Relaxed structures from a DFT study of the etch step (*C)3SiH + H2O(g) → (*C)3Si(OH) + H2(g) (H2O replacing H) on 4H-SiC(0001), with one H on each top Si atom

They can include metastable forms, forms that only their symmetry keeps from distorting, and reference structures, such as a clean host or a free molecule. Many lattices were held, and may come from another functional. Learned potentials proposed many of the starting structures, and made any amorphous part.

A slab (48 C, 26 H, 1 O and 48 Si atoms), relaxed in r2SCAN+rVV10 with the first 36 atoms held:
123
Lattice="10.6518 0 0 -5.3259 9.2248 0 0 0 27.5" pbc="T T F"
H 0 0 6
H 5.326 0 6
H 2.663 1.537 6
H 7.989 1.537 6
H 0 3.075 6
H 5.326 3.075 6
H -2.663 4.612 6
H 2.663 4.612 6
H 0 6.15 6
H 5.326 6.15 6
H -2.663 7.687 6
H 2.663 7.687 6
C 0 0 7.098
C 5.326 0 7.098
C 2.663 1.537 7.098
C 7.989 1.537 7.098
C 0 3.075 7.098
C 5.326 3.075 7.098
C -2.663 4.612 7.098
C 2.663 4.612 7.098
C 0 6.15 7.098
C 5.326 6.15 7.098
C -2.663 7.687 7.098
C 2.663 7.687 7.098
Si 3.551 0 7.729
Si 8.877 0 7.729
Si 0.888 1.537 7.729
Si 6.214 1.537 7.729
Si -1.775 3.075 7.729
Si 3.551 3.075 7.729
Si 0.888 4.612 7.729
Si 6.213 4.612 7.729
Si -1.775 6.15 7.729
Si 3.551 6.15 7.729
Si -4.438 7.687 7.729
Si 0.888 7.687 7.729
C 3.551 0 9.615
C 8.877 0 9.615
C 0.888 1.537 9.615
C 6.214 1.537 9.615
C -1.775 3.075 9.615
C 3.551 3.075 9.615
C 0.888 4.612 9.615
C 6.214 4.612 9.615
C -1.775 6.15 9.615
C 3.551 6.15 9.615
C -4.438 7.687 9.615
C 0.888 7.687 9.615
Si 0 0 10.244
Si 5.326 0 10.244
Si 2.663 1.538 10.243
Si 7.989 1.537 10.244
Si 0 3.075 10.243
Si 5.326 3.075 10.243
Si -2.663 4.612 10.244
Si 2.663 4.612 10.244
Si 0 6.15 10.243
Si 5.326 6.15 10.243
Si -2.663 7.687 10.243
Si 2.663 7.687 10.244
C 0 0 12.126
C 5.326 0 12.126
C 2.663 1.538 12.126
C 7.989 1.537 12.126
C 0 3.075 12.125
C 5.326 3.075 12.125
C -2.663 4.612 12.126
C 2.663 4.613 12.125
C 0 6.15 12.126
C 5.326 6.15 12.125
C -2.663 7.687 12.126
C 2.663 7.687 12.126
Si 1.775 0.001 12.759
Si 7.102 0 12.761
Si -0.888 1.537 12.761
Si 4.439 1.538 12.76
Si 1.775 3.075 12.76
Si 7.101 3.075 12.761
Si -0.887 4.612 12.76
Si 4.438 4.612 12.761
Si -3.551 6.149 12.759
Si 1.776 6.15 12.761
Si -0.887 7.687 12.759
Si 4.438 7.687 12.76
C 1.776 0.001 14.651
C 7.101 0 14.652
C -0.887 1.537 14.653
C 4.439 1.538 14.652
C 1.776 3.076 14.651
C 7.102 3.075 14.652
C -0.887 4.612 14.65
C 4.438 4.612 14.651
C -3.551 6.149 14.652
C 1.776 6.15 14.652
C -0.887 7.687 14.652
C 4.438 7.688 14.651
Si 5.327 0.001 15.27
Si 10.651 -0.001 15.27
Si 2.664 1.539 15.268
Si 7.989 1.538 15.27
Si 0.001 3.075 15.27
Si 5.326 3.076 15.272
Si -2.662 4.611 15.271
Si 2.664 4.613 15.272
Si 0.001 6.148 15.267
Si 5.324 6.15 15.272
Si -2.663 7.687 15.256
Si 2.663 7.688 15.27
H 2.664 1.541 16.758
H 7.989 1.537 16.76
H 0 3.077 16.759
H 5.326 3.076 16.761
H -2.659 4.614 16.76
H 2.666 4.613 16.762
H -0.004 6.149 16.758
H 5.324 6.149 16.76
H -2.659 7.692 16.752
H 2.662 7.689 16.759
H -5.32 9.22 16.76
H -0.002 9.224 16.76
H -3.419 6.714 18.384
O 6.75 6.227 19.061
H -3.301 6.205 19.812

A slab (48 C, 26 H, 1 O and 48 Si atoms), relaxed in r2SCAN+rVV10 with the first 36 atoms held:
123
Lattice="10.6518 0 0 -5.3259 9.2248 0 0 0 27.5" pbc="T T F"
H 0 0 6
H 5.326 0 6
H 2.663 1.537 6
H 7.989 1.537 6
H 0 3.075 6
H 5.326 3.075 6
H -2.663 4.612 6
H 2.663 4.612 6
H 0 6.15 6
H 5.326 6.15 6
H -2.663 7.687 6
H 2.663 7.687 6
C 0 0 7.098
C 5.326 0 7.098
C 2.663 1.537 7.098
C 7.989 1.537 7.098
C 0 3.075 7.098
C 5.326 3.075 7.098
C -2.663 4.612 7.098
C 2.663 4.612 7.098
C 0 6.15 7.098
C 5.326 6.15 7.098
C -2.663 7.687 7.098
C 2.663 7.687 7.098
Si 3.551 0 7.729
Si 8.877 0 7.729
Si 0.888 1.537 7.729
Si 6.214 1.537 7.729
Si -1.775 3.075 7.729
Si 3.551 3.075 7.729
Si 0.888 4.612 7.729
Si 6.213 4.612 7.729
Si -1.775 6.15 7.729
Si 3.551 6.15 7.729
Si -4.438 7.687 7.729
Si 0.888 7.687 7.729
C 3.55 0 9.614
C 8.876 0 9.615
C 0.888 1.538 9.615
C 6.214 1.538 9.615
C -1.775 3.075 9.615
C 3.551 3.075 9.615
C 0.888 4.612 9.615
C 6.213 4.612 9.615
C -1.775 6.15 9.615
C 3.551 6.15 9.615
C -4.439 7.688 9.615
C 0.888 7.687 9.614
Si 0 0 10.244
Si 5.326 0 10.242
Si 2.663 1.537 10.243
Si 7.989 1.538 10.244
Si 0 3.075 10.243
Si 5.326 3.075 10.244
Si -2.663 4.612 10.244
Si 2.664 4.612 10.244
Si 0 6.15 10.243
Si 5.326 6.15 10.244
Si -2.663 7.687 10.243
Si 2.663 7.687 10.243
C -0.001 0.001 12.126
C 5.326 0 12.123
C 2.663 1.537 12.125
C 7.988 1.538 12.126
C 0 3.075 12.126
C 5.326 3.075 12.127
C -2.663 4.612 12.126
C 2.664 4.612 12.126
C 0.001 6.15 12.125
C 5.326 6.15 12.126
C -2.664 7.688 12.125
C 2.663 7.687 12.125
Si 1.775 0 12.759
Si 7.101 0 12.759
Si -0.888 1.538 12.762
Si 4.438 1.537 12.759
Si 1.776 3.075 12.759
Si 7.101 3.074 12.764
Si -0.888 4.612 12.759
Si 4.439 4.612 12.763
Si -3.551 6.15 12.76
Si 1.776 6.15 12.759
Si -0.887 7.688 12.756
Si 4.438 7.688 12.76
C 7.101 0 14.648
C 4.438 1.537 14.648
C 1.775 3.075 14.649
C -0.887 7.688 14.647
C 1.775 0 14.652
C -0.888 1.538 14.654
C 7.102 3.077 14.658
C -0.892 4.613 14.651
C 4.439 4.612 14.655
C -3.548 6.146 14.652
C 1.775 6.149 14.652
C 4.438 7.687 14.65
Si 5.327 0.001 15.264
Si 10.65 0 15.27
Si 2.664 1.538 15.268
Si 7.988 1.535 15.275
Si 0.001 3.075 15.271
Si 5.324 3.073 15.277
Si 2.663 4.611 15.27
Si 7.986 4.606 15.264
Si -0.001 6.15 15.258
Si 5.326 6.15 15.272
Si -2.662 7.687 15.259
Si 2.663 7.689 15.267
H 2.661 1.539 16.758
H 7.985 1.506 16.761
H 0.021 3.074 16.759
H 5.303 3.057 16.763
H 2.658 4.611 16.76
H -0.009 6.155 16.752
H 5.316 6.165 16.761
H -2.654 7.684 16.752
H 2.661 7.688 16.757
H -5.325 9.223 16.761
H -0.001 9.222 16.755
O 7.93 4.502 16.907
H -2.299 5.184 17.437
H 8.733 2.952 18.976
H -1.591 2.821 19.633

A slab (48 C, 26 H, 1 O and 48 Si atoms), relaxed in r2SCAN+rVV10 with the first 36 atoms held:
123
Lattice="10.6518 0 0 -5.3259 9.2248 0 0 0 27.5" pbc="T T F"
H 0 0 6
H 5.326 0 6
H 2.663 1.537 6
H 7.989 1.537 6
H 0 3.075 6
H 5.326 3.075 6
H -2.663 4.612 6
H 2.663 4.612 6
H 0 6.15 6
H 5.326 6.15 6
H -2.663 7.687 6
H 2.663 7.687 6
C 0 0 7.098
C 5.326 0 7.098
C 2.663 1.537 7.098
C 7.989 1.537 7.098
C 0 3.075 7.098
C 5.326 3.075 7.098
C -2.663 4.612 7.098
C 2.663 4.612 7.098
C 0 6.15 7.098
C 5.326 6.15 7.098
C -2.663 7.687 7.098
C 2.663 7.687 7.098
Si 3.551 0 7.729
Si 8.877 0 7.729
Si 0.888 1.537 7.729
Si 6.214 1.537 7.729
Si -1.775 3.075 7.729
Si 3.551 3.075 7.729
Si 0.888 4.612 7.729
Si 6.213 4.612 7.729
Si -1.775 6.15 7.729
Si 3.551 6.15 7.729
Si -4.438 7.687 7.729
Si 0.888 7.687 7.729
C 3.551 0 9.615
C 8.877 0 9.615
C 0.888 1.537 9.615
C 6.214 1.538 9.615
C -1.775 3.075 9.615
C 3.551 3.075 9.615
C 0.888 4.612 9.615
C 6.213 4.612 9.615
C -1.775 6.15 9.615
C 3.551 6.15 9.615
C -4.438 7.687 9.615
C 0.888 7.687 9.615
Si 0 0 10.244
Si 5.326 0 10.244
Si 2.663 1.537 10.243
Si 7.989 1.538 10.244
Si 0 3.075 10.243
Si 5.326 3.075 10.244
Si -2.663 4.612 10.243
Si 2.663 4.612 10.244
Si 0 6.15 10.243
Si 5.326 6.15 10.243
Si -2.663 7.687 10.243
Si 2.663 7.687 10.243
C 0 0 12.126
C 5.326 0 12.126
C 2.663 1.537 12.126
C 7.989 1.537 12.127
C 0 3.074 12.125
C 5.326 3.075 12.126
C -2.663 4.612 12.126
C 2.663 4.612 12.126
C 0 6.149 12.125
C 5.326 6.149 12.126
C -2.663 7.687 12.125
C 2.663 7.687 12.126
Si 1.775 0 12.759
Si 7.101 0 12.762
Si -0.888 1.537 12.761
Si 4.438 1.537 12.761
Si 1.775 3.075 12.76
Si 7.101 3.075 12.762
Si -0.888 4.612 12.759
Si 4.438 4.612 12.761
Si -3.551 6.149 12.759
Si 1.776 6.15 12.759
Si -0.887 7.687 12.758
Si 4.438 7.687 12.761
C 1.775 0 14.651
C 7.101 0 14.653
C -0.888 1.537 14.653
C 4.438 1.537 14.652
C 1.775 3.074 14.652
C 7.102 3.075 14.654
C -0.887 4.612 14.65
C 4.438 4.612 14.652
C -3.551 6.149 14.651
C 1.776 6.15 14.651
C -0.888 7.687 14.651
C 4.438 7.687 14.652
Si -0.001 0 15.271
Si 5.326 0.001 15.272
Si 2.663 1.538 15.271
Si 7.989 1.538 15.272
Si 0 3.074 15.269
Si 5.326 3.075 15.272
Si -2.662 4.613 15.271
Si 2.663 4.612 15.27
Si 0.001 6.148 15.261
Si 5.325 6.149 15.27
Si -2.664 7.687 15.258
Si 2.663 7.688 15.271
H 2.662 1.536 16.76
H 7.989 1.537 16.761
H 0 3.078 16.759
H 5.326 3.074 16.761
H -2.658 4.62 16.761
H 2.66 4.613 16.76
H 0.001 6.148 16.753
H 5.329 6.15 16.76
H -2.669 7.689 16.752
H 2.661 7.685 16.76
H -5.324 9.224 16.761
H -0.004 9.219 16.762
H -1.627 7.197 18.42
H -0.528 6.384 19.077
O -1.256 6.978 19.281

A slab (48 C, 26 H, 1 O and 48 Si atoms), relaxed in r2SCAN+rVV10 with the first 36 atoms held:
123
Lattice="10.6518 0 0 -5.3259 9.2248 0 0 0 27.5" pbc="T T F"
H 0 0 6
H 5.326 0 6
H 2.663 1.537 6
H 7.989 1.537 6
H 0 3.075 6
H 5.326 3.075 6
H -2.663 4.612 6
H 2.663 4.612 6
H 0 6.15 6
H 5.326 6.15 6
H -2.663 7.687 6
H 2.663 7.687 6
C 0 0 7.098
C 5.326 0 7.098
C 2.663 1.537 7.098
C 7.989 1.537 7.098
C 0 3.075 7.098
C 5.326 3.075 7.098
C -2.663 4.612 7.098
C 2.663 4.612 7.098
C 0 6.15 7.098
C 5.326 6.15 7.098
C -2.663 7.687 7.098
C 2.663 7.687 7.098
Si 3.551 0 7.729
Si 8.877 0 7.729
Si 0.888 1.537 7.729
Si 6.214 1.537 7.729
Si -1.775 3.075 7.729
Si 3.551 3.075 7.729
Si 0.888 4.612 7.729
Si 6.213 4.612 7.729
Si -1.775 6.15 7.729
Si 3.551 6.15 7.729
Si -4.438 7.687 7.729
Si 0.888 7.687 7.729
C 3.551 0 9.615
C 8.877 0 9.615
C 0.888 1.538 9.615
C 6.214 1.537 9.615
C -1.775 3.075 9.615
C 3.551 3.075 9.615
C 0.888 4.612 9.615
C 6.213 4.612 9.615
C -1.775 6.15 9.615
C 3.551 6.15 9.615
C -4.438 7.687 9.615
C 0.888 7.687 9.615
Si 0 0 10.244
Si 5.326 0 10.244
Si 2.663 1.538 10.243
Si 7.989 1.538 10.244
Si 0 3.075 10.243
Si 5.326 3.075 10.244
Si -2.663 4.612 10.244
Si 2.663 4.612 10.243
Si 0 6.15 10.243
Si 5.326 6.15 10.243
Si -2.663 7.687 10.243
Si 2.663 7.688 10.243
C 0 0 12.126
C 5.326 0 12.125
C 2.663 1.538 12.125
C 7.989 1.537 12.126
C 0 3.075 12.125
C 5.326 3.075 12.126
C -2.663 4.612 12.125
C 2.663 4.612 12.125
C 0 6.15 12.125
C 5.326 6.15 12.125
C -2.663 7.687 12.125
C 2.663 7.687 12.125
Si 1.775 0.001 12.759
Si 7.101 0 12.761
Si -0.888 1.537 12.76
Si 4.439 1.537 12.761
Si 1.775 3.075 12.76
Si 7.101 3.075 12.761
Si -0.888 4.612 12.758
Si 4.438 4.612 12.76
Si -3.551 6.15 12.759
Si 1.776 6.15 12.759
Si -0.887 7.687 12.758
Si 4.438 7.687 12.76
C -0.888 4.611 14.649
C 1.776 6.15 14.65
C 1.775 0.001 14.651
C 7.101 0 14.652
C -0.888 1.537 14.651
C 4.439 1.537 14.652
C 1.775 3.075 14.65
C 7.102 3.075 14.653
C 4.438 4.612 14.651
C -3.551 6.15 14.651
C -0.887 7.687 14.65
C 4.438 7.687 14.651
Si -0.001 0 15.271
Si 5.326 0 15.271
Si 2.664 1.538 15.27
Si 7.989 1.537 15.271
Si 0 3.074 15.268
Si 5.326 3.075 15.271
Si -2.662 4.612 15.27
Si 2.663 4.612 15.269
Si 0.001 6.148 15.26
Si 5.325 6.15 15.27
Si -2.664 7.687 15.259
Si 2.663 7.687 15.27
H 0.002 -0.001 16.76
H 2.661 1.539 16.759
H 7.99 1.537 16.76
H 0 3.077 16.758
H 5.326 3.075 16.76
H -2.657 4.619 16.76
H 2.661 4.614 16.758
H 0.001 6.148 16.751
H 5.326 6.15 16.759
H -2.666 7.688 16.752
H 2.662 7.685 16.759
H -0.004 9.218 16.761
H -1.544 7.144 18.446
H -0.463 6.35 19.158
O -1.196 6.951 19.323

A slab (48 C, 24 H, 1 O and 48 Si atoms), relaxed in r2SCAN+rVV10 with the first 36 atoms held:
121
Lattice="10.6518 0 0 -5.3259 9.2248 0 0 0 27.5" pbc="T T F"
H 0 0 6
H 5.326 0 6
H 2.663 1.537 6
H 7.989 1.537 6
H 0 3.075 6
H 5.326 3.075 6
H -2.663 4.612 6
H 2.663 4.612 6
H 0 6.15 6
H 5.326 6.15 6
H -2.663 7.687 6
H 2.663 7.687 6
C 0 0 7.098
C 5.326 0 7.098
C 2.663 1.537 7.098
C 7.989 1.537 7.098
C 0 3.075 7.098
C 5.326 3.075 7.098
C -2.663 4.612 7.098
C 2.663 4.612 7.098
C 0 6.15 7.098
C 5.326 6.15 7.098
C -2.663 7.687 7.098
C 2.663 7.687 7.098
Si 3.551 0 7.729
Si 8.877 0 7.729
Si 0.888 1.537 7.729
Si 6.214 1.537 7.729
Si -1.775 3.075 7.729
Si 3.551 3.075 7.729
Si 0.888 4.612 7.729
Si 6.213 4.612 7.729
Si -1.775 6.15 7.729
Si 3.551 6.15 7.729
Si -4.438 7.687 7.729
Si 0.888 7.687 7.729
C 3.551 0 9.615
C 8.876 0 9.615
C 0.888 1.537 9.615
C 6.213 1.537 9.615
C -1.775 3.075 9.615
C 3.551 3.075 9.615
C 0.888 4.612 9.615
C 6.213 4.612 9.615
C -1.775 6.15 9.615
C 3.551 6.15 9.615
C -4.438 7.687 9.615
C 0.887 7.687 9.615
Si 0 0 10.242
Si 5.326 -0.001 10.244
Si 2.663 1.537 10.243
Si 7.988 1.537 10.243
Si 0 3.075 10.243
Si 5.326 3.075 10.244
Si -2.663 4.613 10.244
Si 2.664 4.612 10.244
Si 0 6.15 10.244
Si 5.326 6.15 10.244
Si -2.663 7.687 10.244
Si 2.663 7.687 10.243
C 0 0 12.124
C 2.663 1.538 12.125
C 7.988 1.537 12.125
C 0 3.075 12.125
C 5.326 3.075 12.127
C -2.664 4.613 12.127
C 2.664 4.612 12.126
C 0 6.15 12.126
C 5.326 6.15 12.127
C -2.664 7.687 12.127
C 2.662 7.688 12.125
C -0.001 9.224 12.126
Si 1.775 0 12.759
Si 7.101 0 12.759
Si -0.887 1.537 12.757
Si 4.438 1.537 12.76
Si 1.775 3.075 12.759
Si 7.101 3.075 12.761
Si -0.888 4.612 12.76
Si 4.439 4.613 12.762
Si -3.551 6.151 12.765
Si 1.775 6.15 12.759
Si -0.888 7.687 12.762
Si 4.438 7.688 12.759
C 1.774 0.001 14.648
C -0.888 1.537 14.648
C 4.438 1.538 14.65
C 1.775 6.15 14.649
C 4.438 7.688 14.648
C 7.1 0.001 14.652
C 1.774 3.076 14.652
C 7.104 3.08 14.653
C -0.893 4.612 14.652
C 4.438 4.612 14.655
C -3.55 6.149 14.659
C -0.888 7.687 14.655
Si 5.324 0.001 15.27
Si 2.662 1.537 15.267
Si 7.989 1.539 15.259
Si -0.002 3.075 15.259
Si 5.326 3.074 15.272
Si -2.666 4.619 15.267
Si 2.662 4.614 15.269
Si 0.001 6.15 15.272
Si 5.323 6.152 15.276
Si -2.664 7.69 15.277
Si 2.663 7.687 15.267
Si -5.326 9.224 15.266
H -0.001 0.002 16.756
H 5.327 0.006 16.76
H 2.662 1.537 16.757
H 7.996 1.541 16.753
H -0.008 3.07 16.753
H 5.315 3.058 16.76
H 2.657 4.613 16.759
H 0.02 6.151 16.76
H 5.302 6.168 16.762
H -2.667 7.718 16.763
H 2.663 7.688 16.757
O -2.726 4.723 16.908
H -2.316 4.035 17.44

A slab (48 C, 24 H, 1 O and 48 Si atoms), relaxed in r2SCAN+rVV10 with the first 36 atoms held:
121
Lattice="10.6518 0 0 -5.3259 9.2248 0 0 0 27.5" pbc="T T F"
H 0 0 6
H 5.326 0 6
H 2.663 1.537 6
H 7.989 1.537 6
H 0 3.075 6
H 5.326 3.075 6
H -2.663 4.612 6
H 2.663 4.612 6
H 0 6.15 6
H 5.326 6.15 6
H -2.663 7.687 6
H 2.663 7.687 6
C 0 0 7.098
C 5.326 0 7.098
C 2.663 1.537 7.098
C 7.989 1.537 7.098
C 0 3.075 7.098
C 5.326 3.075 7.098
C -2.663 4.612 7.098
C 2.663 4.612 7.098
C 0 6.15 7.098
C 5.326 6.15 7.098
C -2.663 7.687 7.098
C 2.663 7.687 7.098
Si 3.551 0 7.729
Si 8.877 0 7.729
Si 0.888 1.537 7.729
Si 6.214 1.537 7.729
Si -1.775 3.075 7.729
Si 3.551 3.075 7.729
Si 0.888 4.612 7.729
Si 6.213 4.612 7.729
Si -1.775 6.15 7.729
Si 3.551 6.15 7.729
Si -4.438 7.687 7.729
Si 0.888 7.687 7.729
C 3.551 0 9.615
C 8.876 0 9.615
C 0.888 1.538 9.615
C 6.214 1.537 9.615
C -1.775 3.075 9.615
C 3.551 3.075 9.615
C 0.888 4.612 9.615
C 6.213 4.612 9.615
C -1.775 6.15 9.615
C 3.551 6.15 9.615
C -4.439 7.687 9.615
C 0.888 7.687 9.615
Si 0 0 10.243
Si 5.326 0 10.243
Si 2.663 1.537 10.243
Si 7.988 1.538 10.244
Si 0 3.075 10.243
Si 5.326 3.075 10.244
Si -2.663 4.612 10.244
Si 2.664 4.612 10.243
Si 0 6.15 10.243
Si 5.326 6.15 10.244
Si -2.663 7.687 10.244
Si 2.663 7.687 10.243
C 0 0.001 12.125
C 5.326 -0.001 12.125
C 2.663 1.537 12.125
C 7.988 1.538 12.127
C 0 3.075 12.126
C 5.326 3.075 12.126
C -2.663 4.612 12.126
C 2.664 4.612 12.125
C 0 6.15 12.125
C 5.326 6.15 12.126
C -2.664 7.687 12.127
C 2.663 7.687 12.125
Si 1.775 0 12.76
Si 7.101 0 12.76
Si -0.888 1.537 12.76
Si 4.439 1.537 12.76
Si 1.776 3.074 12.758
Si 7.1 3.076 12.764
Si -0.888 4.612 12.758
Si 4.439 4.612 12.762
Si 7.1 6.149 12.763
Si 1.776 6.15 12.758
Si -0.888 7.687 12.76
Si 4.439 7.687 12.759
C 4.439 1.537 14.65
C 1.777 3.074 14.65
C 4.439 7.687 14.649
C 7.101 0.001 14.65
C -0.888 1.537 14.653
C 7.103 3.082 14.656
C -0.887 4.612 14.651
C 4.438 4.612 14.653
C 7.104 6.143 14.656
C 1.777 6.151 14.65
C -0.888 7.687 14.653
C -3.551 9.223 14.65
Si 5.327 0.001 15.268
Si 2.665 1.535 15.267
Si 7.987 1.539 15.273
Si 0.003 3.073 15.26
Si 5.325 3.075 15.274
Si -2.656 4.612 15.27
Si 2.664 4.612 15.268
Si 5.326 6.15 15.273
Si 0.003 6.152 15.259
Si -2.664 7.685 15.272
Si 2.665 7.689 15.267
Si -5.325 9.224 15.269
H 5.327 0.001 16.758
H 2.663 1.536 16.757
H 7.988 1.52 16.761
H 0.009 3.079 16.754
H 5.309 3.064 16.761
H 2.657 4.612 16.758
H 0.007 6.146 16.753
H 5.31 6.161 16.761
H -2.663 7.702 16.76
H 2.663 7.688 16.757
H -5.325 9.223 16.759
O 7.957 4.603 16.915
H -1.872 4.64 17.409
